Relaxed surfaces of As3La4 (I-43d)

Miller indices refer to the conventional cell with roughly a = 9.4 Å. A slab's termination, or an adsorbate's site, needn't be the most stable one. Unless it was free, the lattice is the bulk crystal's, which may come from another functional.

A (211) slab (18 As and 24 La atoms), relaxed in r2SCAN with the first 18 atoms held:
42
Lattice="7.9889 0 0 0 13.0459 0 0 0 26.5742" pbc="T T F"
La 3.636 0 11.222
La 7.631 6.523 11.222
La 4.968 8.907 11.586
La 0.973 10.661 11.586
La 2.406 3.261 12.092
La 6.4 3.261 12.092
As 0.666 0.815 12.563
As 4.66 5.708 12.563
La 2.305 7.4 13.469
As 7.323 8.969 13.505
As 3.329 10.6 13.505
La 6.299 12.169 13.469
As 4.66 1.631 13.975
As 0.666 4.892 13.975
La 2.305 0 14.988
La 6.299 6.523 14.988
La 7.631 2.384 15.352
La 3.636 4.139 15.352
La 2.339 2.045 8.086
La 6.333 4.478 8.086
La 7.775 9.617 8.545
La 3.78 9.952 8.545
As 5.783 7.407 8.777
As 1.789 12.162 8.777
As 4.644 2.577 9.725
As 0.649 3.946 9.725
La 7.461 0.846 9.805
La 3.467 5.677 9.805
As 1.99 8.237 10.19
As 5.985 11.332 10.19
La 1.065 9.708 16.14
La 5.06 9.861 16.14
As 3.253 7.261 16.328
As 7.248 12.308 16.328
La 4.861 1.037 17.19
La 0.867 5.486 17.19
As 2.062 2.445 17.27
As 6.056 4.078 17.27
As 7.131 7.996 17.665
As 3.137 11.572 17.665
La 0.944 0.127 18.504
La 4.938 6.396 18.504

A (211) slab (18 As and 24 La atoms), relaxed in r2SCAN with the first 16 atoms held:
42
Lattice="7.9889 0 0 0 13.0459 0 0 0 26.9381" pbc="T T F"
La 4.968 8.907 11.586
La 0.973 10.661 11.586
La 2.406 3.261 12.092
La 6.4 3.261 12.092
As 0.666 0.815 12.563
As 4.66 5.708 12.563
La 2.305 7.4 13.469
As 7.323 8.969 13.505
As 3.329 10.6 13.505
La 6.299 12.169 13.469
As 4.66 1.631 13.975
As 0.666 4.892 13.975
La 2.305 0 14.988
La 6.299 6.523 14.988
La 7.631 2.384 15.352
La 3.636 4.139 15.352
La 6.437 4.514 8.112
La 3.785 9.831 8.479
La 7.792 9.553 8.564
As 5.741 7.35 8.778
As 1.765 11.95 8.803
As 4.773 2.652 9.628
La 7.676 0.833 9.692
As 0.62 3.928 9.797
La 3.419 5.594 9.829
As 5.966 11.38 10.131
As 2.025 8.214 10.227
La 3.644 0.097 10.883
La 7.667 6.54 11.216
La 0.991 9.936 15.828
La 5.054 9.881 16.084
As 7.212 12.372 16.331
As 3.3 7.255 16.381
La 4.824 1.002 17.18
As 2.056 2.381 17.242
As 6.045 4.032 17.261
La 0.897 5.356 17.258
As 7.301 8.039 17.65
As 3.117 11.442 17.762
La 0.922 0.084 18.524
La 5.049 6.377 18.6
La 2.059 8.736 18.723

A (110) slab (24 As and 32 La atoms), relaxed in r2SCAN with the first 18 atoms held:
56
Lattice="7.9889 0 0 -2.663 15.0641 0 0 0 28.6859" pbc="T T F"
La 0.973 2.753 12.712
La 2.305 6.519 12.712
La 3.636 10.285 12.712
La 4.968 14.051 12.712
As 5.992 1.412 13.528
As 0.666 8.944 13.528
La 4.968 4.272 13.589
La -0.358 11.804 13.589
As 1.997 0 14.343
As 4.66 7.532 14.343
La -0.358 6.155 15.097
La 2.305 13.687 15.097
As 1.997 4.237 15.158
As 4.66 11.769 15.158
La -0.257 1.883 15.974
La 3.737 1.883 15.974
La -1.589 9.415 15.974
La 2.406 9.415 15.974
As -0.407 3.841 8.131
La 2.146 2.272 8.582
As 4.395 0.318 8.72
La 4.951 9.852 8.68
As -0.822 8.044 8.786
La 5.361 5.674 9.381
La 1.128 5.888 9.52
La -0.191 13.236 9.474
La 3.765 13.403 9.598
La 6.236 2.24 10.131
As 3.41 8.007 10.31
As 0.737 0.463 10.367
La 0.934 9.841 10.367
As 3.344 3.811 10.913
As -2.004 11.342 11.03
As 1.912 12.684 11.834
La 3.676 0.55 11.862
As -0.686 5.199 11.889
La 6.319 8.084 11.893
As 5.981 4.278 16.803
La 3.586 6.16 16.79
La -1.733 13.669 16.823
As 0.725 11.819 16.857
As 5.965 0.025 17.703
As 0.598 7.533 17.717
As 1.973 1.342 18.329
As 4.634 8.883 18.376
La 3.79 11.846 18.389
La 1.047 4.264 18.478
La -0.625 10.315 19.084
La 4.749 2.808 19.178
La 0.866 13.951 19.163
La 6.213 6.309 19.366
As 3.416 5.384 19.882
La 2.398 8.053 20.019
As -1.845 12.881 19.958
La 7.754 0.606 20.095
As 7.173 3.554 20.564

A (332) slab (36 As and 48 La atoms), relaxed in r2SCAN with the first 32 atoms held:
84
Lattice="13.0459 0 0 0 15.2976 0 0 0 28.7627" pbc="T T F"
La 9.784 5.107 12.472
La 3.261 12.756 12.472
La 4.139 3.611 12.737
La 8.907 11.26 12.737
As 4.892 0.348 13.001
As 8.154 7.996 13.001
La 0 2.273 13.076
La 0 9.922 13.076
As 4.077 6.606 13.247
As 8.969 14.255 13.247
As 7.338 3.824 13.739
La 0.877 5.697 13.72
As 5.708 11.473 13.739
La 12.169 13.346 13.72
La 9.784 1.63 14.439
La 3.261 9.279 14.439
La 2.384 0.134 14.704
La 10.661 7.783 14.704
As 11.415 4.52 14.968
La 6.523 6.445 15.042
As 1.631 12.169 14.968
La 6.523 14.094 15.042
As 2.446 3.129 15.214
As 10.6 10.778 15.214
As 12.231 0.348 15.706
La 5.646 2.22 15.687
As 0.815 7.996 15.706
La 7.4 9.869 15.687
La 3.261 5.802 16.406
La 9.784 13.451 16.406
La 8.907 4.306 16.67
La 4.139 11.955 16.67
La 5.636 0.412 8.212
La 7.409 8.061 8.212
La 3.526 4.662 8.76
La 9.52 12.311 8.76
La 8.684 2.997 8.984
La 4.362 10.645 8.984
As 4.723 7.456 9.07
As 8.323 15.105 9.07
As 9.189 5.919 9.331
As 3.857 13.568 9.331
As 5.682 3.007 9.766
As 7.364 10.655 9.766
La 12.137 4.936 9.907
La 0.909 12.584 9.907
La 3.163 0.983 10.666
La 9.883 8.632 10.666
La 2.287 7.223 10.913
La 10.759 14.872 10.913
As 1.678 3.943 11.014
As 11.368 11.592 11.014
La 6.517 5.719 11.095
La 6.529 13.367 11.095
As 10.596 2.538 11.225
As 2.45 10.187 11.225
La 7.376 1.479 11.786
As 12.226 7.21 11.819
La 5.67 9.128 11.786
As 0.82 14.859 11.819
As 8.252 0.968 16.946
La 0.021 3.051 16.931
As 4.794 8.617 16.946
La 13.025 10.7 16.931
As 8.926 7.441 17.184
As 4.119 15.09 17.184
As 5.776 4.524 17.613
As 7.269 12.173 17.613
La 11.936 6.532 17.846
La 1.11 14.18 17.846
La 3.273 2.556 18.321
La 9.772 10.205 18.321
La 10.856 0.834 18.588
La 2.19 8.483 18.588
La 6.486 7.07 18.708
La 6.559 14.719 18.708
As 1.623 5.282 18.858
As 11.423 12.931 18.858
As 10.756 3.875 19.017
As 2.29 11.523 19.017
As 0.766 1.313 19.557
As 12.28 8.962 19.557
La 13.035 3.8 20.657
La 0.011 11.448 20.657

A (100) slab (18 As and 24 La atoms), relaxed in r2SCAN with the first 17 atoms held:
42
Lattice="9.2248 0 0 0 9.2248 0 0 0 28.9443" pbc="T T F"
La 1.686 6.298 11.899
La 7.539 7.539 11.899
As 4.612 6.919 12.432
La 3.992 0.62 12.965
La 5.233 3.992 12.965
As 6.919 1.153 13.586
As 2.306 3.459 13.586
La 0.62 0.62 14.206
La 8.605 3.992 14.206
As 0 6.919 14.739
La 2.926 6.298 15.272
La 6.298 7.539 15.272
As 3.459 0 15.892
As 5.766 4.612 15.892
La 6.298 1.686 16.512
La 2.926 2.926 16.512
As 0 2.306 17.045
As 0 2.306 8.138
La 8.813 5.155 8.414
La 0.412 8.683 8.414
As 2.328 6.196 8.902
As 6.897 7.642 8.902
La 5.103 5.201 9.709
La 4.122 8.636 9.709
As 4.612 2.306 10.292
La 7.465 1.704 10.568
La 1.759 2.908 10.568
As 1.114 0.018 11.255
As 8.111 4.594 11.255
La 8.643 5.265 17.583
La 0.582 8.572 17.583
As 2.374 5.787 18.213
As 6.851 8.05 18.213
La 5.309 5.154 18.855
La 3.916 8.683 18.855
As 4.612 2.306 19.178
La 7.476 1.755 19.789
La 1.749 2.858 19.789
As 0.876 0.104 20.565
As 8.349 4.509 20.565
La 1.481 6.446 20.897
La 7.744 7.391 20.897

A (321) slab (30 As and 40 La atoms), relaxed in r2SCAN with the first 29 atoms held:
70
Lattice="7.9889 0 0 -2.663 19.9279 0 0 0 29.2932" pbc="T T F"
As 0.666 14.768 12.158
La 4.968 6.352 12.419
La 3.636 16.315 12.419
As 4.66 3.025 12.774
La 0.973 8.074 12.751
La 3.636 10.484 12.844
As 1.997 18.682 13.391
As 0.666 1.957 14.007
La 2.305 4.516 13.984
La -0.358 16.89 14.077
As -0.666 6.05 14.315
As 0.666 11.032 14.315
La -1.589 13.522 14.315
La 2.406 13.522 14.315
As 3.329 7.651 14.623
La 6.299 9.198 14.885
La 4.968 19.162 14.885
La 3.636 0.957 15.216
As 4.66 15.836 15.24
La 6.299 3.367 15.31
As 4.66 11.565 15.856
La 2.305 17.326 16.449
La 2.305 9.773 16.542
As 0.666 14.768 16.472
As 3.329 3.914 16.781
La 1.074 6.405 16.781
La 5.069 6.405 16.781
As -0.666 18.86 16.781
As 5.992 0.534 17.089
La 6.401 2.692 8.26
La 4.833 18.748 9.11
As 3.499 16.063 9.224
As 4.789 0.44 9.311
As 5.742 5.439 9.349
La -0.208 7.635 9.566
La 3.777 7.963 9.643
As 0.643 1.756 9.726
La 3.464 3.451 10.07
La 2.396 13.398 10.062
As 1.798 10.126 10.27
La 1.18 17.624 10.319
La -1.77 15.211 10.37
As 1.996 5.944 10.909
As 5.994 9.012 11.507
La -0.336 4.086 11.57
La -0.493 11.582 11.597
As -1.897 18.057 11.723
La 2.394 0.701 11.911
La 6.402 0.744 11.895
As 4.629 13.198 11.923
La 0.946 1.991 17.266
La -0.363 12.002 17.289
La 3.621 13.763 17.638
As -0.723 8.818 17.683
La -1.71 16.151 17.697
As 7.273 4.456 18.216
La 4.834 10.276 18.832
La 5.046 2.609 18.935
As 3.114 7.569 18.944
As 2.053 11.707 19.219
As 3.253 16.642 19.256
La 1.007 19.01 19.328
La 5.178 19.105 19.275
La 1.96 4.608 19.534
As 6.043 13.28 19.502
La 0.851 14.704 19.703
As 2.29 1.659 19.965
La 0.949 9.172 19.982
As -0.863 17.071 20.642
La 4.961 15.322 21.171

A (111) slab (24 As and 32 La atoms), relaxed in r2SCAN with the first 28 atoms held:
56
Lattice="13.0459 0 0 6.5229 11.2981 0 0 0 27.7242" pbc="T T F"
As 10.6 0.471 11.507
As 1.631 1.883 11.507
As 7.338 8.944 11.507
La 15.43 5.143 11.814
La 9.784 6.662 11.814
La 13.923 10.792 11.814
La 6.523 3.766 11.915
As 12.231 5.178 12.838
As 15.492 8.003 12.838
As 11.415 9.415 12.838
La 4.139 1.377 13.146
La 9.784 2.896 13.146
La 5.646 7.026 13.146
La 0 0 13.247
As 7.338 1.412 14.17
As 4.077 4.237 14.17
As 8.154 5.649 14.17
La 13.923 3.26 14.477
La 8.907 8.909 14.477
La 16.307 10.428 14.477
La 13.046 7.532 14.578
As 2.446 0.471 15.501
As 11.415 1.883 15.501
As 5.708 8.944 15.501
La 10.661 5.143 15.809
La 16.307 6.662 15.809
La 12.169 10.792 15.809
La 6.523 3.766 15.91
La 11.021 5.35 8.136
La 15.948 6.869 8.136
La 12.169 10.377 8.136
As 13.921 4.963 8.875
As 10.383 8.059 8.875
As 14.833 9.575 8.875
La 8.788 1.402 9.314
La 3.344 2.986 9.314
La 7.437 6.909 9.314
As 5.705 1.34 10.12
As 9.033 4.27 10.12
As 4.831 5.687 10.12
La 12.17 3.161 10.645
La 13.046 7.532 10.6
La 17.269 8.959 10.645
La 9.698 10.476 10.645
As 13.804 5.204 16.778
As 10.651 8.04 16.778
As 14.683 9.352 16.778
La 0 0 16.979
La 8.808 1.361 17.079
La 3.298 2.99 17.079
La 7.463 6.947 17.079
As 5.814 1.525 18.069
As 8.818 4.273 18.069
As 4.937 5.5 18.069
La 13.046 7.532 18.266
La 6.523 3.766 19.632
